Relaxed structures from a DFT study of these cases:
- 1,3-diisopropylimidazol-2-ylidene adsorbed on bare TiN(100)
- the reaction IiPr → C9H15N2* + H* (by C-H scission, with the H going to the surface's N; IiPr = 1,3-diisopropylimidazol-2-ylidene) on bare TiN(100)
- the reaction IiPr → C9H15N2* + H* (by C-H scission, on the surface's metal atoms; IiPr = 1,3-diisopropylimidazol-2-ylidene) on bare TiN(100)

They can include metastable forms and reference structures, such as a clean host or a free molecule. Learned potentials proposed many of the starting structures, and made any amorphous part.

A slab (C9H16N54Ti52), relaxed in r2SCAN+rVV10 with the first 52 atoms held:
131
Lattice="10.77 0 0 0 10.77 0 0 0 30" pbc="T T F"
N 0 0 6
Ti 2.071 0.414 6
N 4.142 0.828 6
Ti 6.214 1.243 6
N 8.285 1.657 6
Ti 10.356 2.071 6
N 1.657 2.485 6
Ti 3.728 2.9 6
N 5.799 3.314 6
Ti 7.87 3.728 6
N 9.942 4.142 6
Ti 1.243 4.557 6
N 3.314 4.971 6
Ti 5.385 5.385 6
N 7.456 5.799 6
Ti 9.527 6.214 6
N 0.828 6.628 6
Ti 2.9 7.042 6
N 4.971 7.456 6
Ti 7.042 7.87 6
N 9.113 8.285 6
Ti 0.414 8.699 6
N 2.485 9.113 6
Ti 4.557 9.527 6
N 6.628 9.942 6
Ti 8.699 10.356 6
Ti 0 0 8.112
N 2.071 0.414 8.112
Ti 4.142 0.828 8.112
N 6.214 1.243 8.112
Ti 8.285 1.657 8.112
N 10.356 2.071 8.112
Ti 1.657 2.485 8.112
N 3.728 2.9 8.112
Ti 5.799 3.314 8.112
N 7.87 3.728 8.112
Ti 9.942 4.142 8.112
N 1.243 4.557 8.112
Ti 3.314 4.971 8.112
N 5.385 5.385 8.112
Ti 7.456 5.799 8.112
N 9.527 6.214 8.112
Ti 0.828 6.628 8.112
N 2.9 7.042 8.112
Ti 4.971 7.456 8.112
N 7.042 7.87 8.112
Ti 9.113 8.285 8.112
N 0.414 8.699 8.112
Ti 2.485 9.113 8.112
N 4.557 9.527 8.112
Ti 6.628 9.942 8.112
N 8.699 10.356 8.112
Ti 2.069 0.411 10.224
N 4.142 0.828 10.239
Ti 6.216 1.242 10.226
N 8.286 1.654 10.24
Ti 10.355 2.065 10.224
N 1.655 2.484 10.241
Ti 3.728 2.899 10.224
N 5.8 3.315 10.241
Ti 7.871 3.734 10.223
N 9.94 4.146 10.239
Ti 1.241 4.557 10.226
N 3.315 4.971 10.238
Ti 5.388 5.388 10.225
N 7.458 5.803 10.249
Ti 9.523 6.24 10.245
N 0.826 6.626 10.222
Ti 2.893 7.042 10.226
N 4.975 7.458 10.239
Ti 7.07 7.878 10.244
Ti 0.387 8.69 10.244
N 2.481 9.112 10.24
Ti 4.563 9.526 10.226
N 6.631 9.942 10.222
Ti 8.703 10.33 10.245
N 10.769 10.766 10.249
N 9.113 8.285 10.264
Ti 0 0.004 12.245
Ti 4.138 0.831 12.232
Ti 8.285 1.664 12.23
Ti 1.656 2.485 12.236
Ti 5.8 3.313 12.236
Ti 9.942 4.138 12.23
Ti 3.318 4.968 12.231
Ti 7.456 5.793 12.244
Ti 0.834 6.614 12.214
Ti 4.966 7.454 12.229
Ti 2.491 9.116 12.228
Ti 6.623 9.957 12.213
N 2.072 0.415 12.396
N 6.211 1.247 12.389
N 10.357 2.072 12.396
N 3.728 2.9 12.395
N 7.87 3.727 12.396
N 1.245 4.552 12.388
N 5.383 5.384 12.397
N 9.534 6.196 12.39
N 2.901 7.04 12.398
N 7.026 7.863 12.378
Ti 9.113 8.282 12.426
N 0.43 8.706 12.379
N 4.556 9.529 12.399
N 8.693 10.373 12.389
H 0.557 7.327 14.223
H 6.902 9.24 14.22
C 9.113 8.282 14.835
H 6.016 0.575 15.266
H 7.783 0.579 15.279
H 1.428 5.21 15.26
H 10.432 5.215 15.261
C 0.556 7.178 15.304
C 6.898 9.381 15.302
H 2.668 7.489 15.42
H 4.786 9.06 15.405
H 5.74 7.572 15.535
H 1.72 8.98 15.559
C 6.897 0.082 15.68
C 0.547 5.704 15.671
N 10.072 7.82 15.697
N 8.152 8.741 15.696
C 1.763 7.927 15.845
C 5.691 8.623 15.831
H 6.888 0.205 16.766
H 0.549 5.573 16.756
H 1.828 7.862 16.934
H 5.621 8.677 16.92
C 9.719 7.985 17.018
C 8.502 8.572 17.018
H 10.349 7.676 17.833
H 7.87 8.88 17.832

A slab (C9H16N54Ti52), relaxed in r2SCAN+rVV10 with the first 52 atoms held:
131
Lattice="10.77 0 0 0 10.77 0 0 0 30" pbc="T T F"
N 0 0 6
Ti 2.071 0.414 6
N 4.142 0.828 6
Ti 6.214 1.243 6
N 8.285 1.657 6
Ti 10.356 2.071 6
N 1.657 2.485 6
Ti 3.728 2.9 6
N 5.799 3.314 6
Ti 7.87 3.728 6
N 9.942 4.142 6
Ti 1.243 4.557 6
N 3.314 4.971 6
Ti 5.385 5.385 6
N 7.456 5.799 6
Ti 9.527 6.214 6
N 0.828 6.628 6
Ti 2.9 7.042 6
N 4.971 7.456 6
Ti 7.042 7.87 6
N 9.113 8.285 6
Ti 0.414 8.699 6
N 2.485 9.113 6
Ti 4.557 9.527 6
N 6.628 9.942 6
Ti 8.699 10.356 6
Ti 0 0 8.112
N 2.071 0.414 8.112
Ti 4.142 0.828 8.112
N 6.214 1.243 8.112
Ti 8.285 1.657 8.112
N 10.356 2.071 8.112
Ti 1.657 2.485 8.112
N 3.728 2.9 8.112
Ti 5.799 3.314 8.112
N 7.87 3.728 8.112
Ti 9.942 4.142 8.112
N 1.243 4.557 8.112
Ti 3.314 4.971 8.112
N 5.385 5.385 8.112
Ti 7.456 5.799 8.112
N 9.527 6.214 8.112
Ti 0.828 6.628 8.112
N 2.9 7.042 8.112
Ti 4.971 7.456 8.112
N 7.042 7.87 8.112
Ti 9.113 8.285 8.112
N 0.414 8.699 8.112
Ti 2.485 9.113 8.112
N 4.557 9.527 8.112
Ti 6.628 9.942 8.112
N 8.699 10.356 8.112
Ti 2.048 0.418 10.25
N 4.137 0.827 10.235
Ti 6.214 1.242 10.227
N 8.289 1.657 10.248
N 1.656 2.483 10.226
Ti 3.72 2.893 10.235
N 5.799 3.312 10.241
Ti 7.875 3.727 10.221
N 9.944 4.138 10.24
Ti 1.245 4.545 10.227
N 3.315 4.97 10.237
Ti 5.385 5.384 10.223
N 7.458 5.8 10.238
Ti 9.529 6.219 10.223
N 0.828 6.63 10.241
Ti 2.896 7.042 10.221
N 4.969 7.458 10.24
Ti 7.043 7.875 10.228
N 9.115 8.287 10.224
Ti 0.407 8.725 10.242
N 2.481 9.115 10.243
Ti 4.55 9.531 10.227
N 6.631 9.944 10.236
Ti 8.723 10.359 10.242
N 0.001 0 10.277
Ti 10.37 2.047 10.251
Ti 4.148 0.828 12.231
Ti 8.281 1.664 12.241
Ti 1.661 2.495 12.243
Ti 5.8 3.315 12.235
Ti 9.936 4.152 12.23
Ti 3.319 4.979 12.229
Ti 7.452 5.796 12.229
Ti 0.831 6.624 12.231
Ti 4.97 7.458 12.234
Ti 9.116 8.267 12.216
Ti 2.485 9.1 12.236
Ti 6.617 9.944 12.225
N 2.077 0.414 12.37
N 6.215 1.244 12.401
N 10.347 2.085 12.386
N 3.736 2.905 12.392
N 7.868 3.731 12.394
N 1.244 4.563 12.385
N 5.386 5.387 12.394
N 9.525 6.211 12.391
N 2.902 7.039 12.393
N 7.041 7.871 12.396
N 0.416 8.68 12.394
N 4.556 9.525 12.397
N 8.686 10.361 12.365
Ti 0.011 10.763 12.421
H 8.961 9.218 14.178
H 0.883 2.215 14.288
H 3.029 0.139 14.44
H 2.448 3.054 14.66
C 1.577 2.541 15.073
H 8.143 7.071 15.148
H 6.709 9.202 15.134
C 0.055 10.647 15.055
H 7.506 0.014 15.278
H 4.067 1.307 15.299
C 8.851 9.091 15.256
C 3.235 0.605 15.405
H 9.886 7.196 15.406
C 7.526 9.746 15.619
H 1.01 3.258 15.671
C 8.921 7.631 15.669
N 9.979 9.854 15.787
C 1.992 1.334 15.897
N 0.859 0.402 16.042
H 3.529 10.592 16.108
H 8.759 7.511 16.744
H 7.349 9.727 16.697
H 2.192 1.674 16.917
C 10.243 9.883 17.139
C 0.523 10.714 17.297
H 9.67 9.327 17.858
H 1.053 0.252 18.181

A slab (C9H16N54Ti52), relaxed in r2SCAN+rVV10 with the first 52 atoms held:
131
Lattice="10.77 0 0 0 10.77 0 0 0 30" pbc="T T F"
N 0 0 6
Ti 2.071 0.414 6
N 4.142 0.828 6
Ti 6.214 1.243 6
N 8.285 1.657 6
Ti 10.356 2.071 6
N 1.657 2.485 6
Ti 3.728 2.9 6
N 5.799 3.314 6
Ti 7.87 3.728 6
N 9.942 4.142 6
Ti 1.243 4.557 6
N 3.314 4.971 6
Ti 5.385 5.385 6
N 7.456 5.799 6
Ti 9.527 6.214 6
N 0.828 6.628 6
Ti 2.9 7.042 6
N 4.971 7.456 6
Ti 7.042 7.87 6
N 9.113 8.285 6
Ti 0.414 8.699 6
N 2.485 9.113 6
Ti 4.557 9.527 6
N 6.628 9.942 6
Ti 8.699 10.356 6
Ti 0 0 8.112
N 2.071 0.414 8.112
Ti 4.142 0.828 8.112
N 6.214 1.243 8.112
Ti 8.285 1.657 8.112
N 10.356 2.071 8.112
Ti 1.657 2.485 8.112
N 3.728 2.9 8.112
Ti 5.799 3.314 8.112
N 7.87 3.728 8.112
Ti 9.942 4.142 8.112
N 1.243 4.557 8.112
Ti 3.314 4.971 8.112
N 5.385 5.385 8.112
Ti 7.456 5.799 8.112
N 9.527 6.214 8.112
Ti 0.828 6.628 8.112
N 2.9 7.042 8.112
Ti 4.971 7.456 8.112
N 7.042 7.87 8.112
Ti 9.113 8.285 8.112
N 0.414 8.699 8.112
Ti 2.485 9.113 8.112
N 4.557 9.527 8.112
Ti 6.628 9.942 8.112
N 8.699 10.356 8.112
Ti 2.071 0.412 10.225
N 4.144 0.827 10.241
Ti 6.217 1.241 10.224
N 8.286 1.652 10.24
Ti 10.355 2.065 10.226
N 1.656 2.486 10.239
Ti 3.728 2.9 10.224
N 5.8 3.313 10.239
Ti 7.871 3.735 10.226
N 9.94 4.147 10.24
Ti 1.239 4.559 10.225
N 3.312 4.972 10.241
Ti 5.385 5.388 10.226
N 7.455 5.802 10.222
Ti 9.519 6.241 10.244
N 0.825 6.629 10.249
Ti 2.894 7.043 10.222
N 4.975 7.458 10.24
Ti 7.069 7.874 10.245
Ti 0.388 8.695 10.245
N 2.482 9.111 10.239
Ti 4.562 9.526 10.223
N 6.631 9.94 10.249
Ti 8.707 10.328 10.245
N 0.001 10.767 10.222
N 9.113 8.285 10.264
Ti 0.015 0.006 12.213
Ti 4.141 0.828 12.236
Ti 8.282 1.662 12.229
Ti 1.66 2.49 12.231
Ti 5.796 3.309 12.232
Ti 9.944 4.137 12.229
Ti 3.315 4.971 12.236
Ti 7.441 5.793 12.213
Ti 0.834 6.627 12.244
Ti 4.965 7.456 12.23
Ti 2.491 9.113 12.23
Ti 6.622 9.943 12.244
N 2.075 0.417 12.389
N 6.213 1.244 12.397
N 10.358 2.072 12.399
N 3.728 2.9 12.395
N 7.869 3.727 12.399
N 1.244 4.555 12.397
N 5.381 5.382 12.389
N 9.534 6.198 12.379
N 2.9 7.041 12.396
N 7.024 7.864 12.39
Ti 9.113 8.284 12.427
N 0.432 8.706 12.39
N 4.556 9.528 12.396
N 8.692 10.372 12.379
H 8.147 6.077 14.222
H 10.083 10.488 14.222
C 9.118 8.282 14.836
H 1.416 0.608 15.272
H 6.043 5.198 15.275
C 8.012 6.071 15.303
H 6.048 6.965 15.285
H 1.421 9.61 15.276
C 10.223 10.494 15.304
H 9.897 1.835 15.407
H 8.319 3.957 15.405
H 8.411 0.877 15.539
H 9.815 4.902 15.525
C 6.542 6.077 15.686
N 8.658 7.322 15.697
N 9.585 9.239 15.697
C 0.924 10.494 15.681
C 9.463 0.929 15.833
C 8.765 4.86 15.828
H 6.421 6.07 16.772
H 1.048 10.498 16.768
H 9.518 0.999 16.922
H 8.718 4.79 16.917
C 8.833 7.669 17.019
C 9.423 8.884 17.019
H 8.528 7.037 17.833
H 9.737 9.513 17.833

A slab (C9H16N54Ti52), relaxed in r2SCAN+rVV10 with the first 52 atoms held:
131
Lattice="10.77 0 0 0 10.77 0 0 0 30" pbc="T T F"
N 0 0 6
Ti 2.071 0.414 6
N 4.142 0.828 6
Ti 6.214 1.243 6
N 8.285 1.657 6
Ti 10.356 2.071 6
N 1.657 2.485 6
Ti 3.728 2.9 6
N 5.799 3.314 6
Ti 7.87 3.728 6
N 9.942 4.142 6
Ti 1.243 4.557 6
N 3.314 4.971 6
Ti 5.385 5.385 6
N 7.456 5.799 6
Ti 9.527 6.214 6
N 0.828 6.628 6
Ti 2.9 7.042 6
N 4.971 7.456 6
Ti 7.042 7.87 6
N 9.113 8.285 6
Ti 0.414 8.699 6
N 2.485 9.113 6
Ti 4.557 9.527 6
N 6.628 9.942 6
Ti 8.699 10.356 6
Ti 0 0 8.112
N 2.071 0.414 8.112
Ti 4.142 0.828 8.112
N 6.214 1.243 8.112
Ti 8.285 1.657 8.112
N 10.356 2.071 8.112
Ti 1.657 2.485 8.112
N 3.728 2.9 8.112
Ti 5.799 3.314 8.112
N 7.87 3.728 8.112
Ti 9.942 4.142 8.112
N 1.243 4.557 8.112
Ti 3.314 4.971 8.112
N 5.385 5.385 8.112
Ti 7.456 5.799 8.112
N 9.527 6.214 8.112
Ti 0.828 6.628 8.112
N 2.9 7.042 8.112
Ti 4.971 7.456 8.112
N 7.042 7.87 8.112
Ti 9.113 8.285 8.112
N 0.414 8.699 8.112
Ti 2.485 9.113 8.112
N 4.557 9.527 8.112
Ti 6.628 9.942 8.112
N 8.699 10.356 8.112
Ti 2.071 0.412 10.225
N 4.144 0.827 10.241
Ti 6.217 1.241 10.225
N 8.286 1.652 10.24
Ti 10.355 2.065 10.226
N 1.656 2.486 10.239
Ti 3.728 2.9 10.224
N 5.8 3.313 10.239
Ti 7.871 3.734 10.226
N 9.94 4.147 10.24
Ti 1.239 4.559 10.225
N 3.312 4.972 10.241
Ti 5.385 5.388 10.226
N 7.455 5.802 10.222
Ti 9.519 6.241 10.244
N 0.825 6.629 10.248
Ti 2.894 7.043 10.222
N 4.975 7.458 10.24
Ti 7.069 7.875 10.245
Ti 0.387 8.695 10.246
N 2.482 9.111 10.24
Ti 4.562 9.526 10.222
N 6.631 9.94 10.248
Ti 8.707 10.328 10.244
N 0.001 10.767 10.222
N 9.113 8.285 10.264
Ti 0.015 0.007 12.213
Ti 4.141 0.827 12.235
Ti 8.282 1.661 12.229
Ti 1.661 2.49 12.232
Ti 5.796 3.309 12.232
Ti 9.944 4.137 12.228
Ti 3.315 4.972 12.236
Ti 7.441 5.793 12.213
Ti 0.834 6.626 12.244
Ti 4.965 7.456 12.23
Ti 2.491 9.113 12.231
Ti 6.621 9.942 12.244
N 2.076 0.417 12.39
N 6.213 1.244 12.397
N 10.358 2.072 12.398
N 3.728 2.9 12.395
N 7.869 3.727 12.398
N 1.243 4.556 12.397
N 5.381 5.383 12.39
N 9.534 6.198 12.377
N 2.9 7.041 12.396
N 7.024 7.864 12.39
Ti 9.113 8.285 12.427
N 0.432 8.706 12.39
N 4.556 9.528 12.396
N 8.692 10.372 12.378
H 8.141 6.088 14.216
H 10.097 10.476 14.219
C 9.111 8.285 14.836
H 1.351 0.68 15.321
H 6.107 5.109 15.307
C 8.037 6.058 15.3
H 6.039 6.875 15.345
C 10.188 10.51 15.304
H 8.343 0.857 15.418
H 9.815 1.845 15.367
H 8.422 3.955 15.36
H 9.886 4.952 15.449
H 1.411 9.685 15.376
C 6.578 6.003 15.72
N 8.652 7.324 15.696
N 9.566 9.246 15.698
C 0.872 10.562 15.738
C 9.373 0.933 15.774
C 8.849 4.867 15.782
H 6.484 5.972 16.808
H 0.956 10.603 16.827
H 9.361 1.013 16.864
H 8.837 4.781 16.872
C 8.814 7.676 17.018
C 9.396 8.895 17.019
H 8.508 7.043 17.832
H 9.697 9.529 17.834

A slab (C9H16N54Ti52), relaxed in r2SCAN+rVV10 with the first 52 atoms held:
131
Lattice="10.77 0 0 0 10.77 0 0 0 30" pbc="T T F"
N 0 0 6
Ti 2.071 0.414 6
N 4.142 0.828 6
Ti 6.214 1.243 6
N 8.285 1.657 6
Ti 10.356 2.071 6
N 1.657 2.485 6
Ti 3.728 2.9 6
N 5.799 3.314 6
Ti 7.87 3.728 6
N 9.942 4.142 6
Ti 1.243 4.557 6
N 3.314 4.971 6
Ti 5.385 5.385 6
N 7.456 5.799 6
Ti 9.527 6.214 6
N 0.828 6.628 6
Ti 2.9 7.042 6
N 4.971 7.456 6
Ti 7.042 7.87 6
N 9.113 8.285 6
Ti 0.414 8.699 6
N 2.485 9.113 6
Ti 4.557 9.527 6
N 6.628 9.942 6
Ti 8.699 10.356 6
Ti 0 0 8.112
N 2.071 0.414 8.112
Ti 4.142 0.828 8.112
N 6.214 1.243 8.112
Ti 8.285 1.657 8.112
N 10.356 2.071 8.112
Ti 1.657 2.485 8.112
N 3.728 2.9 8.112
Ti 5.799 3.314 8.112
N 7.87 3.728 8.112
Ti 9.942 4.142 8.112
N 1.243 4.557 8.112
Ti 3.314 4.971 8.112
N 5.385 5.385 8.112
Ti 7.456 5.799 8.112
N 9.527 6.214 8.112
Ti 0.828 6.628 8.112
N 2.9 7.042 8.112
Ti 4.971 7.456 8.112
N 7.042 7.87 8.112
Ti 9.113 8.285 8.112
N 0.414 8.699 8.112
Ti 2.485 9.113 8.112
N 4.557 9.527 8.112
Ti 6.628 9.942 8.112
N 8.699 10.356 8.112
Ti 2.047 0.406 10.231
N 4.137 0.828 10.234
Ti 6.222 1.241 10.226
N 8.287 1.655 10.241
Ti 10.359 2.037 10.233
N 1.654 2.482 10.237
Ti 3.725 2.901 10.217
N 5.798 3.314 10.235
Ti 7.872 3.729 10.227
N 9.943 4.144 10.236
Ti 1.244 4.554 10.212
N 3.313 4.972 10.235
Ti 5.382 5.387 10.219
N 7.457 5.803 10.227
Ti 9.522 6.244 10.239
N 0.827 6.631 10.241
Ti 2.894 7.042 10.219
N 4.974 7.458 10.236
Ti 7.069 7.883 10.239
Ti 0.384 8.719 10.24
N 2.482 9.111 10.237
Ti 4.56 9.528 10.229
N 6.634 9.945 10.241
Ti 8.722 10.343 10.238
N 9.114 8.291 10.252
N 10.769 10.765 10.262
Ti 4.123 0.842 12.225
Ti 8.273 1.766 12.223
Ti 1.653 2.505 12.229
Ti 5.779 3.314 12.229
Ti 9.952 4.17 12.223
Ti 3.314 4.971 12.23
Ti 7.44 5.776 12.219
Ti 0.854 6.616 12.231
Ti 4.964 7.44 12.228
Ti 2.515 9.099 12.238
Ti 6.524 9.933 12.226
N 0.439 8.683 12.334
N 2.083 0.425 12.384
N 6.21 1.249 12.392
N 10.352 2.08 12.37
N 3.727 2.905 12.389
N 7.865 3.74 12.408
N 1.249 4.552 12.39
N 5.379 5.385 12.391
N 9.537 6.193 12.402
N 2.904 7.032 12.391
N 7.027 7.871 12.373
Ti 9.148 8.182 12.379
N 4.55 9.525 12.41
Ti 0.11 10.753 12.414
N 8.665 10.389 12.471
H 8.74 10.36 13.493
H 7.913 6.418 14.333
C 9.268 8.473 14.639
H 1.692 8.974 14.732
C 0.108 10.475 14.731
H 2.266 10.656 14.858
H 0.525 1.802 14.97
H 9.605 1.411 15.234
H 6.006 7.722 15.237
C 1.483 9.962 15.166
N 9.899 9.487 15.304
C 10.627 1.053 15.401
C 7.824 6.575 15.41
H 5.756 5.982 15.466
N 8.643 7.767 15.626
H 7.847 4.471 15.835
H 9.453 5.217 15.812
C 6.369 6.836 15.764
C 8.413 5.363 16.112
H 1.557 9.842 16.259
H 0.042 1.058 16.488
C 9.665 9.393 16.664
H 6.243 6.994 16.837
C 8.874 8.316 16.868
H 8.376 5.467 17.199
H 10.082 10.084 17.373
H 8.462 7.905 17.774
